Relaxed surfaces of CdPAs (Pna21)

Miller indices refer to the conventional cell with roughly a = 10.2 Å, b = 5.6 Å, c = 5.3 Å. A slab's termination, or an adsorbate's site, needn't be the most stable one. Unless it was free, the lattice is the bulk crystal's, which may come from another functional.

A (100) slab (8 As, 8 Cd and 8 P atoms), relaxed in r2SCAN+rVV10:
24
Lattice="5.3597 0 0 0 5.5518 0 0 0 32.6956" pbc="T T F"
P 2.06 2.978 7.353
Cd 3.789 4.797 7.654
As 3.171 1.535 8.739
As 0.638 4.079 8.864
P 4.884 2.463 10.044
Cd 1.311 0.667 10.439
Cd 4.021 3.445 12.211
P 2.209 5.231 12.59
As 3.231 1.354 13.767
As 0.555 4.241 13.904
P 4.885 0.361 15.078
Cd 1.331 2.149 15.457
Cd 4.011 4.925 17.239
P 2.205 3.137 17.618
As 3.234 1.465 18.792
As 0.552 4.13 18.929
P 4.889 2.455 20.105
Cd 1.341 0.669 20.485
Cd 3.99 3.443 22.257
P 2.204 5.239 22.651
As 3.318 1.303 23.831
As 0.491 4.311 23.957
Cd 1.11 2.021 25.042
P 4.74 0.202 25.342

A (110) slab (12 As, 12 Cd and 12 P atoms), relaxed in r2SCAN+rVV10:
36
Lattice="5.3597 0 0 0 11.4815 0 0 0 28.5206" pbc="T T F"
As 3.351 9.607 8.037
As 0.251 4.021 8.073
Cd 1.371 1.758 8.206
P 2.205 5.314 8.314
Cd 1.531 7.706 8.668
P 2.334 11.258 9.238
P 4.86 8.883 9.699
P 4.778 3.548 10.204
As 3.058 5.125 10.437
Cd 4.079 1.131 10.592
As 0.553 10.678 10.652
Cd 3.96 7.42 11.585
Cd 1.219 4.009 11.98
As 3.179 0.713 13.096
As 0.497 6.37 13.134
P 2.161 7.992 13.349
Cd 1.252 10.344 13.256
P 2.143 2.596 13.892
P 4.823 0.088 14.629
P 4.841 6.174 15.172
Cd 3.932 3.822 15.264
As 0.499 1.971 15.425
As 3.177 7.796 15.387
Cd 3.899 10.157 16.54
Cd 1.281 6.746 16.935
Cd 1.399 1.554 17.929
As 3.232 3.488 17.868
As 0.378 9.041 18.084
P 2.098 10.618 18.316
P 2.18 5.283 18.821
P 5.013 2.908 19.283
Cd 4.211 6.46 19.852
P 4.885 8.852 20.206
Cd 4.051 0.927 20.315
As 2.931 10.146 20.447
As 0.671 4.559 20.484

A (111) slab (12 As, 12 Cd and 12 P atoms), relaxed in r2SCAN+rVV10 with the first 12 atoms held:
36
Lattice="7.7168 0 0 3.7226 10.7643 0 0 0 23.608" pbc="T T F"
Cd 8.074 8.101 10.79
As 6.178 6.236 10.944
As 2.401 6.33 11.065
P 5.823 2.066 11.441
Cd 4.216 9.767 11.429
Cd 3.282 2.398 11.626
P 4.316 7.279 11.883
Cd 7.14 4.064 12.266
P 1.965 4.434 12.35
As 2.537 0.135 12.818
As 6.314 0.286 12.791
P 8.174 9.647 12.791
As 9.807 7.492 7.062
As 6.218 7.502 7.258
P 1.955 3.341 7.591
Cd 4.095 8.923 7.891
P 8.097 8.394 8.249
Cd 7.418 4.015 8.367
Cd 4.264 0.092 8.488
Cd 3.052 5.423 8.604
P 5.673 5.773 8.732
As 2.315 1.725 9.147
P 0.462 0.304 9.217
As 6.307 1.619 9.183
Cd 4.434 6.501 14.379
As 2.406 4.811 14.584
As 6.499 4.831 14.718
P 2.1 0.729 15.034
Cd 8.157 8.237 14.978
Cd 7.277 1.302 15.265
Cd 3.796 2.524 15.464
P 8.353 5.794 15.682
P 4.317 8.489 16.002
As 10.222 9.613 16.122
P 6.015 3.225 16.29
As 6.25 9.645 16.331

A (111) slab (24 As, 24 Cd and 24 P atoms), relaxed in r2SCAN+rVV10 with the first 30 atoms held:
72
Lattice="11.3898 0 0 -5.0443 14.5861 0 0 0 25.2068" pbc="T T F"
As 0.957 1.873 10.817
As -0.188 5.645 10.79
P -2.123 6.947 10.79
As -1.565 9.166 10.817
As -2.71 12.938 10.79
P -4.645 14.24 10.79
Cd 7.773 2.31 12.389
Cd 5.251 9.603 12.389
As 5.391 3.492 12.543
As 2.869 10.785 12.543
As 4.245 7.093 12.664
As 1.723 14.386 12.664
P 1.334 2.465 13.04
Cd 8.086 6.501 13.028
P -1.188 9.758 13.04
Cd 5.564 13.794 13.028
Cd 0.817 4.975 13.225
Cd -1.705 12.268 13.225
P 5.768 5.593 13.482
P 3.246 12.886 13.482
Cd 3.652 1.873 13.864
P 2.311 6.886 13.949
Cd 1.13 9.166 13.864
P -0.211 14.179 13.949
As -0.188 1.419 14.39
P 9.267 2.721 14.39
As -1.565 4.939 14.417
As -2.71 8.712 14.39
P 6.745 10.014 14.39
As -4.087 12.232 14.417
As -1.521 13.34 7.207
As -1.273 10.943 7.304
P -3.293 11.801 7.278
As 7.814 0.473 8.51
As 5.265 7.778 8.622
As 6.578 3.835 8.854
As 4.13 11.105 8.858
P 1.255 6.556 9.296
Cd 7.229 6.318 9.444
Cd 4.75 13.627 9.363
P -1.134 13.9 9.48
Cd -3.488 10.67 9.675
P 8.028 2.338 9.834
P 5.62 9.657 9.867
Cd 3.519 1.745 10.018
Cd -1.125 3.328 10.037
Cd 1.022 8.929 10.004
Cd 1.354 13.498 10.145
Cd 3.639 6.255 10.172
P 4.782 3.86 10.342
P 2.306 11.071 10.312
Cd 4.811 5.109 15.78
Cd 2.486 12.519 15.971
As 2.718 6.625 16.217
As 0.23 13.857 16.187
Cd 7.849 1.826 16.317
As 1.625 10.035 16.319
As 4.077 2.687 16.361
Cd 5.182 9.841 16.386
P -3.696 12.859 16.638
P -1.43 5.431 16.663
Cd -1.11 7.919 16.665
Cd 1.041 0.858 16.89
Cd 0.882 4.534 17.026
Cd -1.475 11.761 17.007
P 5.628 1.28 17.319
P 3.188 8.625 17.27
P 4.34 13.275 17.586
As 9.859 0.769 17.766
P -0.117 9.883 17.839
P 2.368 2.728 17.898
As 6.088 11.845 17.938

A (100) slab (12 As, 12 Cd and 12 P atoms), relaxed in r2SCAN+rVV10 with the first 14 atoms held:
36
Lattice="5.3597 0 0 0 5.5518 0 0 0 42.7455" pbc="T T F"
Cd 1.302 2.131 15.456
Cd 3.982 4.907 17.24
P 2.178 3.116 17.616
As 3.203 1.445 18.795
As 0.523 4.107 18.926
P 4.858 2.436 20.104
Cd 1.302 0.645 20.481
Cd 3.982 3.421 22.265
P 2.178 5.211 22.641
As 3.203 1.331 23.82
As 0.523 4.22 23.951
P 4.858 0.34 25.129
Cd 1.302 2.131 25.506
Cd 3.982 4.907 27.29
P 2.028 2.954 7.353
Cd 3.758 4.772 7.654
As 3.143 1.512 8.737
As 0.609 4.056 8.864
P 4.854 2.441 10.045
Cd 1.283 0.646 10.437
Cd 3.989 3.423 12.211
P 2.178 5.21 12.589
As 3.201 1.333 13.766
As 0.523 4.222 13.903
P 4.856 0.343 15.078
P 2.176 3.118 27.667
As 3.203 1.446 28.843
As 0.521 4.109 28.979
P 4.858 2.434 30.156
Cd 1.309 0.647 30.535
Cd 3.962 3.422 32.309
P 2.174 5.217 32.7
As 3.289 1.28 33.881
As 0.463 4.288 34.009
Cd 1.078 1.996 35.091
P 4.708 0.178 35.393

A (110) slab (20 As, 20 Cd and 20 P atoms), relaxed in r2SCAN+rVV10 with the first 24 atoms held:
60
Lattice="5.3597 0 0 0 11.4815 0 0 0 38.2398" pbc="T T F"
P 4.858 0.089 14.564
P 4.858 6.159 15.16
Cd 3.982 3.791 15.342
As 3.203 7.784 15.394
As 0.523 1.929 15.457
Cd 3.982 10.155 16.471
Cd 1.302 6.695 16.909
As 3.203 3.44 17.923
Cd 1.302 1.578 18.038
As 0.523 9.066 17.986
P 2.178 10.692 18.22
P 2.178 5.281 18.816
P 4.858 2.773 19.424
P 4.858 8.843 20.02
Cd 3.982 6.476 20.202
As 0.523 4.613 20.317
As 3.203 10.469 20.254
Cd 3.982 1.359 21.331
Cd 1.302 9.38 21.769
As 0.523 0.27 22.846
As 3.203 6.125 22.782
Cd 1.302 4.263 22.898
P 2.178 1.895 23.08
P 2.178 7.965 23.676
As 3.379 9.597 8.022
As 0.287 4.035 8.082
Cd 1.395 1.765 8.188
P 2.246 5.313 8.333
Cd 1.56 7.702 8.674
P 2.36 11.258 9.21
P 4.884 8.881 9.69
P 4.821 3.547 10.213
As 3.094 5.115 10.457
Cd 4.098 1.135 10.568
As 0.578 10.683 10.628
Cd 3.987 7.421 11.583
Cd 1.254 3.999 12.006
As 3.194 0.753 13.076
As 0.525 6.373 13.128
Cd 1.304 10.351 13.215
P 2.191 7.993 13.353
P 2.167 2.611 13.941
P 4.847 5.443 24.298
P 4.87 0.06 24.887
Cd 3.983 9.184 25.024
As 3.205 1.681 25.112
As 0.514 7.301 25.164
Cd 3.934 4.055 26.233
Cd 1.307 0.633 26.657
As 3.258 8.852 27.612
Cd 1.419 6.919 27.672
As 0.414 2.939 27.782
P 2.141 4.507 28.027
P 2.204 10.654 28.55
P 5.04 8.277 29.03
Cd 4.24 0.352 29.566
P 4.926 2.74 29.907
Cd 4.075 6.289 30.052
As 2.967 4.019 30.158
As 0.699 9.938 30.218
